Relaxed surfaces of TiTa5C3 (C2/m)

Miller indices refer to the conventional cell with roughly a = 9.6 Å, b = 7.3 Å, c = 7.9 Å, beta = 115.0°. A slab's termination, or an adsorbate's site, needn't be the most stable one. Unless it was free, the lattice is the bulk crystal's, which may come from another functional.

A (10-1) slab (18 C, 30 Ta and 6 Ti atoms), relaxed in r2SCAN with the first 18 atoms held:
54
Lattice="7.2683 0 0 0 9.503 0 0 0 25.0664" pbc="T T F"
Ta 3.634 1.589 11.056
Ti 3.634 4.751 11.059
Ta 3.634 7.917 11.071
Ta 1.494 0.019 12.532
Ta 5.775 0.019 12.532
C 0 1.585 12.533
Ta 1.494 3.151 12.535
C 3.634 3.182 12.508
Ta 5.775 3.151 12.535
C 0 4.748 12.538
Ta 1.501 6.336 12.533
C 3.634 6.336 12.533
Ta 5.767 6.336 12.533
C 0 7.924 12.529
C 3.634 9.49 12.558
Ta 3.634 1.581 14.01
Ta 3.634 4.755 13.996
Ti 3.634 7.921 14.007
Ta 0 1.627 7.62
Ta 0 4.67 7.59
Ti 0 7.949 7.571
C 3.634 1.585 8.776
C 3.634 4.754 8.814
C 0 6.33 8.822
C 3.634 7.916 8.771
C 0 0.018 8.895
C 0 3.146 8.999
Ta 2.178 3.176 8.957
Ta 5.09 3.176 8.957
Ta 2.18 6.331 9.011
Ta 5.088 6.331 9.011
Ta 2.179 9.501 8.992
Ta 5.089 9.501 8.992
Ti 0 1.579 10.406
Ta 0 4.758 10.405
Ta 0 7.919 10.376
Ti 0 1.591 14.66
Ta 0 4.753 14.691
Ta 0 7.915 14.662
C 0 0.023 16.068
Ta 2.179 3.171 16.074
Ta 5.089 3.171 16.074
Ta 2.18 6.341 16.055
Ta 5.088 6.341 16.055
Ta 2.178 9.496 16.11
Ta 5.09 9.496 16.11
C 0 3.151 16.171
C 0 6.342 16.244
C 3.634 1.584 16.29
C 3.634 4.757 16.296
C 3.634 7.918 16.252
Ta 0 1.542 17.446
Ti 0 4.724 17.495
Ta 0 8.002 17.477

A (001) slab (12 C, 20 Ta and 4 Ti atoms), relaxed in r2SCAN with the first 12 atoms held:
36
Lattice="6.02 0 0 -1.6323 5.7945 0 0 0 28.2133" pbc="T T F"
Ta -0.592 5.007 12.215
C 5.318 0.531 12.427
Ta 0.623 2.213 12.421
Ta 2.426 4.595 12.421
Ti 3.625 1.814 12.65
C 0.686 4.039 13.623
Ta 5.382 0.483 14.59
Ta 2.387 0.076 14.813
C 3.674 1.776 14.813
Ta 4.961 3.477 14.813
Ta 1.966 3.069 15.036
C -0.99 5.308 16.004
C 1.027 3.781 7.44
Ta 2.746 2.479 7.548
Ta -0.17 2.057 7.859
Ta -0.66 5.058 7.907
Ta 2.361 5.4 7.859
C 4.011 1.521 8.872
Ti 1.062 3.754 9.84
Ta 2.236 0.99 10.024
Ta 4.041 3.374 10.024
C -0.646 5.047 10.042
Ta 5.271 0.567 10.289
C 2.339 2.787 11.245
Ti 3.732 1.733 16.913
Ta 0.742 1.32 17.241
C 2.043 3.012 17.243
Ta 3.318 4.722 17.241
Ta 0.288 4.34 17.4
C 4.973 0.793 18.365
Ta 3.157 0.273 19.39
Ta 4.981 2.681 19.39
Ta 1.99 3.052 19.427
Ti -1.379 5.602 19.694
C 0.264 4.359 19.762
C 3.375 2.003 20.489

A (010) slab (18 C, 30 Ta and 6 Ti atoms), relaxed in r2SCAN with the first 18 atoms held:
54
Lattice="7.8779 0 0 -3.823 8.7001 0 0 0 25.1713" pbc="T T F"
Ta 3.308 1.433 11.092
Ta 2.027 4.35 11.084
Ta 0.747 7.267 11.092
C 0 0 12.586
C 3.939 0 12.586
Ti 5.891 0.858 12.586
Ta 0.703 2.036 12.586
C 2.662 2.894 12.586
C 6.586 2.878 12.586
Ta 4.616 3.752 12.586
Ta -0.561 4.948 12.586
C -2.531 5.822 12.586
C 1.393 5.806 12.586
Ta 3.352 6.665 12.586
Ti -1.836 7.842 12.586
Ta 3.308 1.433 14.079
Ta 2.027 4.35 14.087
Ta 0.747 7.267 14.079
Ta 0 0 7.62
Ta -1.255 2.888 7.611
Ta 5.31 5.812 7.611
C 3.307 1.456 8.808
C 2.027 4.35 8.837
C 0.748 7.244 8.808
Ti 3.972 3.465 8.94
C -1.912 4.35 8.909
Ti 0.083 5.235 8.94
Ta 5.254 0.597 8.983
C -0.625 1.452 8.966
Ta 1.362 2.338 9.021
Ta 2.693 6.363 9.021
C 4.68 7.248 8.966
Ta -1.199 8.103 8.983
Ta 6.585 2.926 10.437
Ta -2.53 5.774 10.437
Ta 0 0 10.452
Ta 0 0 14.719
Ta 6.585 2.926 14.735
Ta -2.53 5.774 14.735
Ta 1.362 2.338 16.15
Ta 2.693 6.363 16.15
Ta 5.254 0.597 16.189
C -0.625 1.452 16.205
Ti 3.972 3.465 16.231
Ti 0.083 5.235 16.231
C 4.68 7.248 16.205
Ta -1.199 8.103 16.189
C -1.912 4.35 16.262
C 2.027 4.35 16.334
C 3.307 1.456 16.364
C 0.748 7.244 16.364
Ta 0 0 17.551
Ta -1.255 2.888 17.56
Ta 5.31 5.812 17.56

A (20-1) slab (18 C, 30 Ta and 6 Ti atoms), relaxed in r2SCAN with the first 20 atoms held:
54
Lattice="7.2683 0 0 -3.6341 7.2905 0 0 0 28.7265" pbc="T T F"
C 0 5.912 11.875
Ta 3.634 2.434 12.151
C 3.634 4.537 12.625
Ta -1.494 4.523 12.663
Ta 1.494 4.523 12.663
Ta 3.634 6.64 13.139
C 0 3.161 13.436
Ta 0 6.972 13.734
Ta 1.494 1.799 14.209
C 3.634 1.785 14.248
Ta 5.775 1.799 14.209
Ta 3.634 3.888 14.722
C 0 0.409 14.997
Ti 0 4.215 15.289
Ta -2.133 6.322 15.786
C 0 6.322 15.786
Ta 2.133 6.322 15.786
Ti 3.634 1.138 16.284
C 3.634 4.944 16.576
Ta 0 1.465 16.851
Ta 0 3.453 7.617
C 0 5.521 7.71
Ta -2.107 5.531 8.27
Ta 2.107 5.531 8.27
Ta 3.634 0.261 8.523
C 3.634 4.13 8.678
Ta 0 0.573 9.008
C 0 2.71 9.531
Ta 2.167 2.806 9.475
Ta 5.101 2.806 9.475
Ta 0 4.852 10.057
C 3.634 1.383 10.291
Ti 3.634 5.184 10.638
Ta -1.496 7.275 11.049
Ta 1.496 7.275 11.049
C 3.634 7.288 11.06
Ti 0 2.113 11.55
C 0 3.564 17.344
Ta 2.145 3.565 17.414
Ta 5.124 3.565 17.414
Ta 0 5.67 17.787
C 3.634 2.19 18.186
Ta 3.634 5.994 18.402
Ta 2.161 0.753 18.85
Ta 5.107 0.753 18.85
C 0 0.822 18.969
Ta 0 2.943 19.47
C 0 6.79 19.773
Ti 3.634 3.362 19.904
Ta -1.477 5.36 20.283
Ta 1.477 5.36 20.283
C 3.634 5.366 20.645
Ti 0 0.088 20.864
C 0 4.171 21.114
